Relaxed structures from a DFT study of these cases:
- an O vacancy with added NH near the interface of amorphous HfO2 on amorphous In2O3
- an O vacancy near the interface of amorphous HfO2 on amorphous In2O3

They can include metastable forms and reference structures, such as a clean host or a free molecule. Learned potentials proposed many of the starting structures, and made any amorphous part.

A periodic cell (HHf40In52NO157, charge +4, net moment 2 μB), relaxed in HSE06:
251
Lattice="11 0 0 0 11 0 0 0 26.2338" pbc="T T T"
Hf 7.698 8.095 0.236
Hf 5.668 5.407 0.321
O 9.515 7.157 0.291
O 5.747 9.403 0.292
O 10.963 4.509 0.388
O 3.936 6.333 0.443
In 1.815 5.591 0.484
O 0.989 0.821 0.555
In 9.769 0.197 0.656
O 7.677 0.866 0.735
O 2.68 3.615 0.954
O 2.696 9.697 1.065
In 4.097 8.217 1.235
In 5.674 0.293 1.395
In 0.715 2.85 1.389
O 6.588 6.998 1.549
O 3.746 1.251 1.585
O 8.627 9.36 1.645
In 10.781 8.256 1.839
O 9.852 1.943 1.937
In 7.883 2.841 2.042
O 1.602 7.172 1.967
O 5.587 4.542 2.108
In 2.073 0.135 2.437
O 6.079 1.961 2.638
In 4.191 3.039 2.673
O 0.983 4.686 2.862
O 0.254 10.039 3.019
O 8.192 4.674 3.178
O 1.288 1.905 3.288
O 4.305 7.465 3.256
In 7.494 9.295 3.327
O 5.601 10.199 3.296
In 6.303 6.049 3.412
In 10.15 5.284 3.556
In 2.37 6.379 3.693
O 10.103 7.355 3.676
In 10.231 1.504 3.997
O 8.212 2.031 4.107
O 3.475 4.526 4.116
O 7.204 7.624 4.389
O 2.686 10.539 4.513
In 6.306 0.998 4.588
O 4.29 2.062 4.643
In 1.601 3.556 4.598
In 4.233 9.038 4.704
O 10.424 3.479 4.854
O 7.892 10.494 4.934
In 0.801 9.526 4.976
O 2.269 7.976 5.158
In 8.079 3.785 5.257
O 6.269 5.141 5.349
O 1.263 5.534 5.518
In 8.963 7.496 5.513
O 10.73 0.426 5.681
In 4.724 3.776 5.814
O 9.182 5.49 5.827
In 3.197 0.886 6.119
O 6.627 2.55 6.173
O 5.13 10.872 6.203
O 1.799 2.513 6.397
O 10.375 8.831 6.389
O 4.673 8.049 6.513
In 9.033 10.49 6.615
In 10.777 4.677 6.85
In 2.538 6.678 6.853
In 5.968 6.438 7.086
O 7.697 7.78 7.146
O 4.104 5.291 7.212
O 4.188 2.408 7.474
In 0.359 1.516 7.554
O 9.788 2.983 7.605
O 1.915 10.876 7.664
In 6.017 1.451 7.809
In 5.7 9.454 7.77
O 7.429 10.813 7.985
O 1.44 4.896 8.111
O 10.147 0.018 8.406
O 1.469 7.565 8.378
In 2.925 3.602 8.562
O 7.099 5.188 8.554
In 0.479 9.331 8.589
O 9.807 5.56 8.942
O 4.753 0.021 9.027
In 8.24 7.067 9.045
O 5.951 7.792 8.985
In 8.686 3.698 9.237
O 1.526 2.107 9.392
O 6.633 2.47 9.553
In 0.721 6.057 9.648
O 9.619 8.678 9.557
In 2.735 0.322 9.654
In 8.64 10.665 9.837
O 3.98 4.226 10.206
In 5.986 4.499 10.174
O 1.473 9.887 10.443
O 9.468 2.165 10.536
In 5.67 0.942 10.804
O 6.805 10.167 10.783
In 5.678 8.088 10.99
In 0.417 2.696 11.128
O 7.828 7.386 11.133
O 3.596 7.527 11.059
O 1.338 4.624 11.166
O 3.698 1.231 11.337
O 7.852 4.419 11.261
O 0.419 7.136 11.383
O 5.644 5.979 11.673
In 9.662 8.239 11.703
In 3.539 5.515 11.816
In 2.019 8.495 11.934
O 9.258 10.324 11.86
O 6.839 1.385 12.434
In 8.4 2.753 12.366
In 7.483 5.979 12.738
O 0.987 1.436 12.762
O 10.32 3.687 12.848
In 0.264 5.554 12.869
O 5.969 8.932 12.945
In 3.123 2.264 13.034
In 7.394 10.474 13.053
O 4.343 3.957 13.217
O 9.368 6.805 13.328
O 2.4 6.233 13.424
O 0.259 8.846 13.376
In 10.5 10.794 13.445
O 3.189 9.057 13.563
O 9.308 1.531 13.924
O 1.661 3.668 14.066
O 7.301 3.687 14.198
Hf 0.129 2.494 14.543
O 6.075 6.309 14.466
Hf 4.95 8.339 14.473
O 8.86 9.511 14.453
O 3.736 1.08 14.584
Hf 5.446 4.243 14.876
In 2.431 10.449 14.877
O 0.328 6.108 15.005
Hf 10.288 7.872 15.031
H 1.976 8.05 14.99
O 6.971 0.403 15.075
O 0.606 0.376 15.174
Hf 2.177 5.23 15.228
Hf 8.021 2.197 15.555
O 9.74 3.551 15.606
O 6.567 8.604 15.65
O 1.502 8.476 15.722
N 3.729 6.831 15.813
O 4.215 9.767 15.824
O 3.61 3.886 15.883
O 8.899 6.448 16.074
Hf 5.016 0.669 16.176
O 5.977 2.601 16.212
Hf 8.093 10.049 16.388
O 9.246 0.801 16.512
O 0.97 2.427 16.51
Hf 7.05 6.877 16.57
O 5.801 5.239 16.708
O 9.95 9.061 16.708
O 3.927 7.279 16.941
Hf 9.399 4.723 17.174
O 1.748 5.087 17.233
Hf 0.152 0.814 17.406
O 8.107 3.205 17.43
O 6.331 10.758 17.43
O 3.627 1.091 17.549
Hf 2.597 3.196 17.618
Hf 2.114 8.368 17.779
O 7.762 8.359 17.806
O 1.375 10.237 17.885
Hf 6.331 3.918 18.063
O 0.429 7.405 18.136
O 7.666 5.593 18.272
O 4.442 3.373 18.532
O 10.597 4.417 18.691
O 8.518 10.38 18.733
Hf 9.785 8.622 18.803
O 1.536 1.709 18.887
O 10.119 1.529 19.026
Hf 6.57 9.715 19.105
O 2.853 6.718 19.227
O 3.259 9.189 19.209
Hf 2.981 0.231 19.4
Hf 1.069 5.787 19.379
O 5.801 7.883 19.356
O 2.174 3.983 19.57
O 9.006 7.221 19.924
O 5.024 10.816 19.884
Hf 0.234 2.907 20.129
O 6.126 4.439 20.082
Hf 7.121 6.396 20.243
O 10.447 9.864 20.243
Hf 8.963 0.565 20.425
Hf 4.13 3.6 20.526
Hf 3.986 7.701 20.491
O 7.228 1.791 20.591
O 0.469 7.387 20.658
O 3.629 1.682 20.8
O 7.236 10.219 21.015
O 0.244 4.853 21.128
O 1.891 10.738 21.17
O 9.608 2.425 21.333
O 8.426 5.108 21.256
O 5.402 6.638 21.423
Hf 5.688 0.748 21.588
Hf 0.797 9.087 21.725
Hf 7.447 3.48 21.845
O 1.114 2.448 21.935
O 3.213 4.723 21.889
Hf 9.879 6.501 21.866
O 7.754 7.529 22.015
O 2.749 8.085 21.993
O 5.382 2.808 22.131
O 9.322 0.08 22.374
O 9.975 8.477 22.637
O 4.248 10.902 22.705
Hf 2.474 1.042 22.785
Hf 8.038 9.52 22.888
Hf 1.327 4.394 22.977
O 6.409 4.803 23.122
O 0.695 6.408 23.115
Hf 10.212 1.734 23.302
Hf 6.372 6.823 23.366
O 6.775 0.317 23.482
O 8.207 2.783 23.532
Hf 4.405 4.389 23.6
O 6.11 8.854 23.572
O 0.81 0.567 23.8
O 2.984 2.812 23.75
O 1.109 9.002 23.81
O 9.296 6.213 23.916
O 4.471 6.441 23.869
O 10.776 3.604 23.965
Hf 2.551 7.285 23.971
O 2.492 5.178 24.462
Hf 4.975 10.269 24.534
Hf 10.438 7.845 24.702
O 3.122 0.44 24.831
O 8.536 8.957 24.782
O 3.458 8.897 24.916
O 9.329 1.098 25.032
Hf 7.401 1.751 25.114
In 9.413 4.652 25.288
O 6.862 6.556 25.333
O 5.006 3.828 25.452
Hf 1.709 10.144 25.509
O 5.468 1.065 25.576
O 1.225 7.263 25.566
In 3.556 2.225 25.852
O 7.803 3.607 26.206
O 10.844 9.474 26.217

A periodic cell (HHf40In52NO157, charge +3, net moment 1 μB), relaxed in HSE06:
251
Lattice="11 0 0 0 11 0 0 0 26.2338" pbc="T T T"
Hf 7.714 8.089 0.228
Hf 5.705 5.388 0.315
O 9.532 7.159 0.284
O 5.759 9.4 0.302
O 10.979 4.496 0.358
In 1.833 5.576 0.441
O 3.966 6.314 0.425
O 0.989 0.817 0.561
In 9.777 0.195 0.652
O 7.68 0.873 0.735
O 2.683 3.608 0.957
O 2.698 9.687 1.066
In 4.098 8.203 1.2
In 5.674 0.29 1.402
In 0.71 2.852 1.403
O 6.618 6.975 1.537
O 3.743 1.244 1.591
O 8.63 9.366 1.643
In 10.791 8.238 1.832
O 9.848 1.935 1.95
O 1.607 7.137 1.945
In 7.877 2.834 2.043
O 5.582 4.536 2.11
In 2.071 0.125 2.44
O 6.071 1.955 2.645
In 4.186 3.037 2.682
O 0.953 4.649 2.863
O 0.275 10.006 3.022
O 8.186 4.665 3.176
O 4.308 7.45 3.23
O 1.276 1.885 3.297
In 7.506 9.313 3.332
O 5.601 10.202 3.315
In 6.289 6.058 3.407
In 10.143 5.277 3.59
In 2.36 6.359 3.677
O 10.105 7.35 3.671
In 10.212 1.496 4.014
O 8.191 2.025 4.114
O 3.448 4.527 4.121
O 7.211 7.629 4.37
O 2.697 10.523 4.529
In 6.292 1.006 4.611
In 1.581 3.538 4.606
O 4.275 2.08 4.657
In 4.229 9.012 4.681
O 10.401 3.455 4.878
In 0.804 9.515 4.99
O 7.887 10.494 4.957
In 8.039 3.793 5.245
O 2.275 7.945 5.152
O 6.244 5.162 5.345
O 1.196 5.521 5.493
In 8.954 7.495 5.512
O 10.713 0.402 5.682
In 4.698 3.798 5.838
O 9.164 5.484 5.803
In 3.194 0.885 6.139
O 6.604 2.581 6.187
O 5.153 10.961 6.263
O 1.776 2.482 6.388
O 10.369 8.815 6.385
O 4.727 8.124 6.496
In 9.017 10.466 6.648
In 2.464 6.633 6.847
In 10.73 4.65 6.86
In 5.948 6.47 7.095
O 7.698 7.786 7.149
O 4.09 5.346 7.195
O 4.157 2.457 7.504
In 0.346 1.492 7.553
O 9.771 2.958 7.641
O 1.911 10.86 7.67
In 5.986 1.474 7.821
In 5.7 9.481 7.809
O 7.423 10.839 8.024
O 1.434 4.884 8.076
O 10.139 0.006 8.416
O 1.425 7.547 8.365
In 2.876 3.581 8.643
O 7.066 5.196 8.563
In 0.458 9.317 8.627
O 9.768 5.544 8.9
O 4.722 0.035 9.05
O 5.948 7.805 9.012
In 8.212 7.078 9.062
In 8.648 3.68 9.26
O 1.488 2.074 9.398
O 6.592 2.484 9.573
In 0.674 6.027 9.629
O 9.581 8.697 9.562
In 2.708 0.304 9.682
In 8.623 10.714 9.879
O 3.949 4.278 10.237
In 5.966 4.523 10.197
O 9.393 2.089 10.546
O 1.456 9.87 10.463
In 5.639 0.934 10.824
O 6.756 10.144 10.803
In 5.675 8.115 11.044
In 0.353 2.635 11.142
O 1.217 4.558 11.085
O 3.595 7.569 11.081
O 7.829 7.38 11.152
O 3.668 1.295 11.336
O 7.843 4.404 11.271
O 0.388 7.136 11.33
O 5.649 5.995 11.696
In 9.658 8.243 11.712
In 3.552 5.573 11.848
O 9.2 10.315 11.886
In 1.986 8.464 11.98
In 8.348 2.728 12.403
O 6.805 1.341 12.45
O 0.938 1.389 12.769
In 0.221 5.528 12.833
In 7.502 5.988 12.762
O 10.283 3.656 12.852
In 3.138 2.33 13.047
O 5.923 8.871 13.034
In 7.33 10.418 13.092
O 4.341 4.045 13.259
O 2.217 6.212 13.303
O 9.409 6.783 13.327
O 0.222 8.841 13.348
In 10.457 10.784 13.461
O 3.149 9.133 13.589
O 9.291 1.522 13.948
O 1.671 3.636 14.024
O 7.274 3.605 14.207
Hf 0.125 2.488 14.537
O 6.326 6.212 14.546
O 8.847 9.49 14.478
O 3.758 1.134 14.585
Hf 4.838 8.409 14.638
Hf 5.463 4.283 14.92
H 1.951 8.093 14.937
In 2.404 10.54 14.88
O 6.96 0.411 15.101
O 0.309 6.068 15.058
Hf 10.319 7.852 15.056
O 0.566 0.388 15.187
Hf 2.171 5.229 15.233
N 3.7 6.748 15.373
Hf 8.031 2.193 15.587
O 9.745 3.552 15.601
O 1.447 8.486 15.669
O 6.544 8.625 15.714
O 3.598 3.851 15.894
O 4.13 9.893 15.908
O 8.931 6.481 16.116
Hf 5.033 0.726 16.197
O 5.995 2.636 16.268
Hf 8.104 10.041 16.402
O 9.251 0.796 16.537
O 0.981 2.42 16.514
O 3.894 7.388 16.534
Hf 7.043 6.876 16.562
O 9.986 9.092 16.722
O 5.755 5.27 16.767
Hf 9.433 4.743 17.157
O 1.764 5.087 17.243
Hf 0.177 0.79 17.404
O 8.135 3.233 17.443
O 6.341 10.784 17.455
O 3.663 1.157 17.588
Hf 2.619 3.189 17.615
Hf 2.251 8.32 17.671
O 7.806 8.367 17.817
O 1.481 10.25 17.818
Hf 6.351 3.937 18.077
O 0.52 7.436 18.109
O 7.682 5.604 18.277
O 4.458 3.414 18.548
O 10.618 4.436 18.69
Hf 9.841 8.616 18.787
O 8.544 10.378 18.751
O 1.539 1.692 18.896
O 10.13 1.535 19.026
Hf 6.6 9.711 19.101
O 2.933 6.688 19.169
O 3.29 9.167 19.173
Hf 1.117 5.795 19.337
O 5.83 7.873 19.337
Hf 2.989 0.208 19.367
O 2.184 3.974 19.576
O 9.051 7.212 19.919
O 5.03 10.788 19.894
Hf 0.247 2.915 20.113
O 6.16 4.434 20.107
Hf 7.156 6.399 20.226
O 10.493 9.871 20.225
Hf 8.981 0.57 20.419
Hf 4.143 3.594 20.526
Hf 4.014 7.691 20.455
O 7.24 1.788 20.593
O 0.504 7.386 20.631
O 3.656 1.673 20.791
O 7.247 10.223 21.022
O 0.27 4.862 21.121
O 1.926 10.73 21.166
O 9.618 2.436 21.334
O 8.448 5.113 21.264
O 5.432 6.642 21.411
Hf 5.692 0.746 21.573
Hf 0.828 9.081 21.701
Hf 7.462 3.483 21.838
Hf 9.914 6.499 21.843
O 1.128 2.445 21.926
O 3.23 4.727 21.89
O 7.777 7.542 22.006
O 2.78 8.077 21.971
O 5.396 2.807 22.139
O 9.342 0.081 22.37
O 10.004 8.478 22.623
O 4.266 10.906 22.714
Hf 2.486 1.04 22.775
Hf 8.059 9.519 22.881
Hf 1.344 4.395 22.958
O 6.427 4.802 23.129
O 0.722 6.417 23.102
Hf 10.225 1.739 23.295
Hf 6.386 6.825 23.346
O 6.792 0.32 23.495
O 8.22 2.792 23.538
Hf 4.424 4.385 23.595
O 6.132 8.856 23.579
O 2.997 2.809 23.745
O 0.823 0.575 23.799
O 1.138 9.008 23.794
O 10.791 3.609 23.948
O 9.325 6.216 23.908
O 4.486 6.441 23.852
Hf 2.573 7.288 23.949
O 2.504 5.179 24.457
Hf 4.993 10.272 24.532
Hf 10.458 7.845 24.686
O 3.131 0.436 24.834
O 8.559 8.956 24.777
O 3.48 8.891 24.921
O 9.339 1.106 25.034
Hf 7.407 1.747 25.105
In 9.419 4.645 25.27
O 6.876 6.559 25.319
O 5.014 3.817 25.449
Hf 1.719 10.138 25.503
O 5.473 1.062 25.584
O 1.248 7.271 25.552
In 3.559 2.222 25.852
O 7.795 3.624 26.209
O 10.856 9.472 26.211

A periodic cell (HHf40In52NO157, charge +2), relaxed in HSE06:
251
Lattice="11 0 0 0 11 0 0 0 26.2338" pbc="T T T"
Hf 7.726 8.116 0.22
Hf 5.542 5.513 0.294
O 9.524 7.175 0.297
O 5.79 9.474 0.273
O 10.967 4.533 0.362
In 1.776 5.648 0.54
O 3.844 6.457 0.493
O 1.02 0.844 0.571
In 9.819 0.22 0.662
O 7.71 0.866 0.753
O 2.678 3.661 0.979
O 2.733 9.694 1.106
In 4.237 8.303 1.34
In 5.692 0.363 1.383
In 0.715 2.894 1.405
O 3.75 1.287 1.587
O 6.455 7.155 1.562
O 8.637 9.365 1.652
O 9.867 1.973 1.933
In 10.736 8.314 1.865
In 7.898 2.861 2.014
O 1.494 7.183 2.037
O 5.539 4.638 2.075
In 2.076 0.167 2.441
O 6.071 2.042 2.623
In 4.176 3.095 2.658
O 0.906 4.699 2.868
O 0.209 10.129 3.027
O 8.166 4.703 3.129
O 5.594 10.242 3.244
O 1.293 1.947 3.303
O 4.258 7.537 3.347
In 7.47 9.32 3.313
In 6.337 6.057 3.402
In 10.103 5.37 3.571
In 2.353 6.455 3.736
O 10.025 7.452 3.693
In 10.231 1.532 3.987
O 8.199 2.048 4.086
O 3.447 4.55 4.105
O 7.147 7.66 4.386
O 2.633 10.599 4.515
In 6.283 1.013 4.58
O 4.298 2.07 4.63
In 1.56 3.614 4.605
In 4.195 9.101 4.8
O 10.387 3.493 4.89
O 7.854 10.512 4.943
In 0.743 9.598 4.991
O 2.211 8.067 5.198
In 8.076 3.784 5.26
O 6.28 5.139 5.358
O 1.265 5.612 5.499
In 8.889 7.576 5.548
O 10.682 0.494 5.702
O 9.159 5.558 5.65
In 4.722 3.78 5.787
In 3.17 0.925 6.124
O 5.045 10.759 6.136
O 6.632 2.518 6.191
O 1.801 2.602 6.415
O 10.304 8.908 6.411
O 4.567 8.004 6.608
In 8.964 10.576 6.654
In 10.741 4.85 6.816
In 2.56 6.771 6.892
In 5.931 6.423 7.14
O 7.546 7.921 7.117
O 4.087 5.28 7.163
O 4.178 2.406 7.449
In 0.31 1.636 7.556
O 9.819 3.167 7.693
O 1.863 10.983 7.652
In 5.652 9.466 7.822
In 6.01 1.513 7.902
O 7.374 10.864 8.046
O 1.459 5.058 8.099
O 10.091 0.129 8.397
O 9.778 6.014 8.44
O 1.522 7.737 8.399
In 2.898 3.677 8.479
O 7.165 5.248 8.59
In 0.428 9.452 8.556
O 4.682 0.033 9.023
In 8.171 7.284 9.021
O 5.903 7.804 9.061
O 1.492 2.221 9.382
In 8.99 4.021 9.418
In 0.55 6.229 9.526
In 2.694 0.459 9.643
O 9.631 8.807 9.611
O 6.472 2.39 9.701
O 4.033 4.358 10.03
In 8.62 10.918 9.966
In 6.052 4.438 10.145
O 1.435 10.01 10.408
O 9.37 1.955 10.611
O 10.642 4.614 10.559
O 6.71 10.102 10.821
In 5.55 0.872 10.904
O 7.896 7.378 11.137
In 5.707 8.073 11.106
In 0.37 2.736 11.157
O 7.865 4.336 11.296
O 3.597 1.309 11.388
O 0.581 7.101 11.392
O 3.593 7.497 11.363
O 5.721 5.949 11.654
In 9.727 8.253 11.703
In 3.641 5.457 11.766
O 1.905 4.284 11.915
In 1.984 8.658 11.869
O 9.111 10.294 11.956
In 8.321 2.635 12.43
O 6.777 1.254 12.491
In 0.163 5.406 12.72
In 7.593 5.938 12.706
O 0.94 1.457 12.823
In 2.987 2.518 13.03
O 10.246 3.578 13.003
O 5.871 8.805 13.105
In 7.287 10.348 13.14
O 0.183 8.953 13.221
O 4.352 4.095 13.296
O 9.472 6.767 13.299
In 10.469 10.888 13.383
O 3.071 9.24 13.55
O 9.228 1.472 14.022
O 7.185 3.445 14.234
O 1.616 3.695 14.402
O 3.755 1.186 14.587
O 6.712 6.014 14.581
O 0.736 6.329 14.587
Hf 4.66 8.378 14.637
O 8.777 9.308 14.565
Hf 0.07 2.52 14.657
H 1.782 8.23 14.829
In 2.34 10.683 14.803
N 3.909 6.455 14.883
Hf 5.438 4.333 14.958
Hf 10.322 7.881 15.012
O 6.901 0.321 15.141
O 0.484 0.425 15.203
Hf 2.28 5.271 15.491
O 1.291 8.68 15.533
Hf 7.958 2.161 15.634
O 9.674 3.54 15.706
O 6.303 8.483 15.8
O 3.623 3.808 16.038
O 3.867 9.793 16.044
Hf 4.991 0.696 16.21
O 9.186 6.449 16.196
O 3.428 7.073 16.199
O 5.938 2.578 16.334
Hf 8.095 9.997 16.44
Hf 7.145 6.808 16.471
O 9.174 0.745 16.588
O 0.898 2.354 16.668
O 5.758 5.321 16.801
O 10.051 9.151 16.779
Hf 9.396 4.677 17.318
O 1.679 5 17.358
Hf 2.366 8.503 17.387
Hf 0.094 0.713 17.454
O 8.064 3.168 17.526
O 6.287 10.706 17.475
O 3.658 1.122 17.635
Hf 2.602 3.046 17.692
O 7.841 8.324 17.754
O 1.539 10.295 17.782
Hf 6.297 3.935 18.093
O 0.771 7.477 18.092
O 7.704 5.576 18.275
O 4.446 3.365 18.597
O 10.615 4.423 18.808
Hf 9.963 8.565 18.788
O 8.556 10.307 18.787
O 10.086 1.543 19.046
O 1.514 1.567 18.998
O 3.256 9.001 19.13
Hf 6.617 9.639 19.108
Hf 2.971 0.104 19.405
Hf 1.236 5.783 19.357
O 5.869 7.809 19.375
O 3.167 6.264 19.516
O 2.155 3.842 19.621
O 9.075 7.186 19.902
O 5.004 10.664 19.926
Hf 0.255 2.885 20.148
O 6.163 4.432 20.124
Hf 7.179 6.378 20.242
O 10.573 9.861 20.194
Hf 8.967 0.549 20.426
Hf 4.058 7.622 20.51
O 7.236 1.758 20.6
Hf 4.128 3.595 20.553
O 0.512 7.372 20.602
O 3.693 1.633 20.791
O 7.244 10.2 21.03
O 0.323 4.857 21.174
O 1.979 10.67 21.21
O 8.466 5.088 21.286
O 9.614 2.419 21.357
O 5.491 6.621 21.504
Hf 5.673 0.718 21.556
Hf 0.867 9.034 21.719
Hf 7.473 3.451 21.845
Hf 9.938 6.477 21.838
O 1.125 2.409 21.982
O 3.229 4.683 21.964
O 7.815 7.534 22.004
O 2.797 8.016 22.023
O 5.4 2.794 22.15
O 9.365 0.053 22.358
O 10.03 8.465 22.62
O 4.28 10.893 22.735
Hf 2.505 1.021 22.814
Hf 8.066 9.508 22.878
Hf 1.352 4.393 23.003
O 6.468 4.754 23.18
O 0.698 6.42 23.158
Hf 10.252 1.715 23.295
Hf 6.48 6.779 23.387
O 6.806 0.28 23.492
O 8.241 2.745 23.529
Hf 4.453 4.365 23.621
O 6.163 8.808 23.619
O 0.847 0.541 23.825
O 3.011 2.79 23.797
O 1.159 8.987 23.814
O 9.28 6.218 23.905
O 10.793 3.584 23.977
O 4.574 6.4 23.988
Hf 2.617 7.274 24.009
O 2.517 5.188 24.483
Hf 5.029 10.268 24.545
Hf 10.474 7.833 24.685
O 8.579 8.951 24.778
O 3.155 0.421 24.866
O 3.505 8.898 24.92
O 9.366 1.052 25.023
Hf 7.447 1.72 25.104
In 9.414 4.638 25.258
O 6.916 6.529 25.394
O 4.979 3.863 25.512
Hf 1.758 10.106 25.526
O 5.494 1.103 25.565
O 1.256 7.3 25.584
In 3.542 2.235 25.868
O 7.87 3.542 26.176
O 10.873 9.487 26.227

A periodic cell (HHf40In52NO157, charge +2), relaxed in HSE06:
251
Lattice="11 0 0 0 11 0 0 0 26.2338" pbc="T T T"
O 10.874 9.493 0.001
Hf 7.717 8.124 0.218
Hf 5.511 5.533 0.271
O 9.514 7.186 0.306
O 5.789 9.489 0.274
O 10.95 4.53 0.363
O 3.811 6.471 0.504
O 1.018 0.852 0.57
In 1.75 5.651 0.566
In 9.813 0.225 0.66
O 7.708 0.865 0.75
O 2.667 3.668 0.981
O 2.729 9.701 1.113
In 4.241 8.316 1.339
In 5.689 0.378 1.38
In 0.706 2.895 1.402
O 3.745 1.298 1.588
O 6.424 7.183 1.56
O 8.634 9.37 1.653
O 9.86 1.977 1.931
In 10.721 8.331 1.871
In 7.896 2.878 2.005
O 5.532 4.656 2.056
O 1.469 7.196 2.051
In 2.073 0.179 2.441
O 6.07 2.06 2.616
In 4.173 3.114 2.646
O 0.897 4.709 2.863
O 0.202 10.145 3.034
O 8.165 4.722 3.128
O 5.593 10.256 3.24
O 1.284 1.958 3.307
O 4.249 7.551 3.348
In 7.464 9.328 3.308
In 6.328 6.072 3.388
In 10.102 5.387 3.576
In 2.352 6.474 3.74
O 10.01 7.468 3.701
In 10.223 1.543 3.985
O 8.196 2.067 4.08
O 3.441 4.566 4.098
O 7.133 7.673 4.391
O 2.635 10.611 4.505
In 6.287 1.027 4.569
O 4.296 2.085 4.616
In 1.554 3.63 4.601
In 4.199 9.117 4.793
O 10.379 3.51 4.896
O 7.867 10.524 4.93
In 0.746 9.615 4.994
O 2.209 8.083 5.205
In 8.072 3.807 5.251
O 6.274 5.155 5.341
O 1.256 5.627 5.497
In 8.88 7.597 5.545
O 10.681 0.509 5.703
O 9.155 5.579 5.67
In 4.723 3.792 5.775
In 3.176 0.941 6.105
O 5.053 10.773 6.117
O 6.632 2.537 6.179
O 1.805 2.627 6.416
O 10.309 8.918 6.421
O 4.577 8.018 6.594
In 8.965 10.592 6.65
In 10.741 4.866 6.829
In 2.561 6.782 6.889
O 4.085 5.29 7.147
In 5.929 6.439 7.118
O 7.545 7.952 7.131
O 4.185 2.411 7.435
In 0.316 1.641 7.554
O 1.871 10.99 7.617
O 9.841 3.179 7.718
In 5.671 9.48 7.807
In 6.023 1.522 7.887
O 7.385 10.876 8.028
O 1.465 5.087 8.103
O 10.096 0.132 8.4
In 2.886 3.68 8.446
O 1.567 7.757 8.421
O 7.183 5.292 8.531
O 9.809 6.004 8.481
In 0.43 9.453 8.53
O 4.709 0.049 9
In 8.201 7.277 9.003
O 5.844 7.825 9.066
O 1.501 2.224 9.363
In 9.064 4.006 9.47
In 2.729 0.484 9.593
In 0.588 6.258 9.558
O 9.662 8.793 9.623
O 6.503 2.397 9.682
O 4.06 4.338 9.98
In 8.65 10.919 9.981
In 6.091 4.45 10.062
O 1.442 10.057 10.349
O 9.413 1.968 10.627
O 10.711 4.63 10.604
O 6.748 10.134 10.783
In 5.575 0.891 10.9
O 7.906 7.371 11.111
In 5.805 8.095 11.094
In 0.423 2.707 11.186
O 7.881 4.331 11.293
O 3.611 1.266 11.372
O 0.652 7.139 11.424
O 5.716 5.939 11.546
O 3.546 7.521 11.682
In 9.738 8.237 11.726
O 1.942 4.115 11.934
In 3.745 5.156 11.855
In 1.919 8.862 11.916
O 9.116 10.28 11.976
O 6.803 1.26 12.493
In 8.361 2.634 12.452
In 0.186 5.397 12.729
In 7.562 5.944 12.695
O 0.938 1.416 12.875
O 10.271 3.572 13.025
In 2.97 2.36 13.091
N 3.551 6.935 13.063
O 5.885 8.787 13.051
O 0.208 8.976 13.238
In 7.274 10.341 13.156
O 4.499 3.795 13.287
O 9.47 6.743 13.273
H 2.585 7.029 13.388
O 3.183 9.487 13.451
In 10.384 10.854 13.511
O 9.24 1.486 14.065
O 7.319 3.416 14.284
O 1.649 3.753 14.444
O 6.424 5.979 14.463
O 0.769 6.313 14.593
Hf 4.564 8.321 14.56
O 8.878 9.354 14.578
O 3.683 1.138 14.697
Hf 0.124 2.546 14.672
Hf 5.545 4.122 14.94
In 2.256 10.576 14.885
O 6.914 0.275 15.142
Hf 10.465 7.92 15.067
O 0.45 0.459 15.269
Hf 2.303 5.338 15.591
O 6.306 8.436 15.626
O 1.243 8.775 15.622
Hf 8.017 2.079 15.701
O 9.714 3.486 15.775
O 3.41 7.066 15.882
O 3.674 3.897 16.014
O 3.891 9.719 16.048
O 9.115 6.391 16.139
Hf 4.989 0.605 16.216
O 5.968 2.499 16.335
Hf 7.113 6.788 16.407
Hf 8.086 9.915 16.456
O 9.17 0.662 16.648
O 0.956 2.361 16.685
O 5.809 5.238 16.735
O 9.971 9.005 16.866
Hf 2.356 8.464 17.248
Hf 9.373 4.681 17.327
O 1.697 4.98 17.369
Hf 0.129 0.723 17.471
O 6.304 10.677 17.491
O 3.672 1.091 17.644
O 8.076 3.138 17.568
Hf 2.642 3.004 17.693
O 7.637 8.279 17.706
O 1.518 10.282 17.84
Hf 6.319 3.916 18.109
O 0.804 7.4 18.059
O 7.679 5.565 18.291
O 4.467 3.345 18.592
O 10.623 4.432 18.797
O 8.577 10.196 18.832
Hf 10.093 8.54 18.89
O 1.522 1.556 19.006
O 10.082 1.531 19.05
O 3.227 8.949 19.091
Hf 6.617 9.592 19.116
Hf 2.957 0.042 19.393
Hf 1.245 5.773 19.365
O 5.837 7.785 19.421
O 3.183 6.203 19.548
O 2.159 3.819 19.601
O 9.047 7.207 19.898
O 4.984 10.616 19.932
Hf 0.253 2.879 20.137
O 6.157 4.427 20.135
Hf 7.157 6.371 20.25
O 10.61 9.903 20.259
Hf 8.963 0.526 20.425
O 0.47 7.42 20.546
Hf 4.033 7.619 20.501
O 7.231 1.75 20.595
Hf 4.126 3.588 20.55
O 3.705 1.621 20.782
O 7.227 10.197 21.042
O 0.329 4.874 21.16
O 2.006 10.652 21.228
O 8.464 5.088 21.292
O 9.614 2.416 21.352
Hf 5.658 0.707 21.534
O 5.468 6.612 21.532
Hf 7.47 3.444 21.843
Hf 9.92 6.488 21.843
Hf 0.885 9.037 21.757
O 1.127 2.415 21.971
O 3.224 4.667 21.965
O 7.81 7.53 22.013
O 2.781 8.001 22.036
O 5.397 2.792 22.151
O 9.341 0.062 22.366
O 10.024 8.471 22.63
O 4.284 10.898 22.742
Hf 2.512 1.027 22.808
Hf 8.052 9.512 22.887
Hf 1.348 4.4 22.993
O 0.699 6.438 23.128
O 6.47 4.747 23.189
Hf 10.252 1.716 23.287
Hf 6.47 6.775 23.388
O 6.805 0.273 23.511
O 8.242 2.744 23.527
Hf 4.452 4.357 23.616
O 6.158 8.803 23.636
O 0.848 0.536 23.805
O 3.01 2.788 23.801
O 1.155 8.985 23.839
O 9.285 6.221 23.909
O 10.79 3.588 23.967
O 4.576 6.385 24.035
Hf 2.613 7.267 24.029
O 2.504 5.186 24.474
Hf 5.028 10.275 24.549
Hf 10.463 7.84 24.696
O 8.578 8.963 24.788
O 3.152 0.424 24.868
O 3.501 8.898 24.931
O 9.373 1.059 25.023
Hf 7.447 1.714 25.099
In 9.405 4.628 25.247
O 6.919 6.529 25.401
O 4.965 3.867 25.515
Hf 1.759 10.116 25.534
O 5.488 1.115 25.567
O 1.236 7.278 25.585
In 3.534 2.241 25.868
O 7.869 3.537 26.171
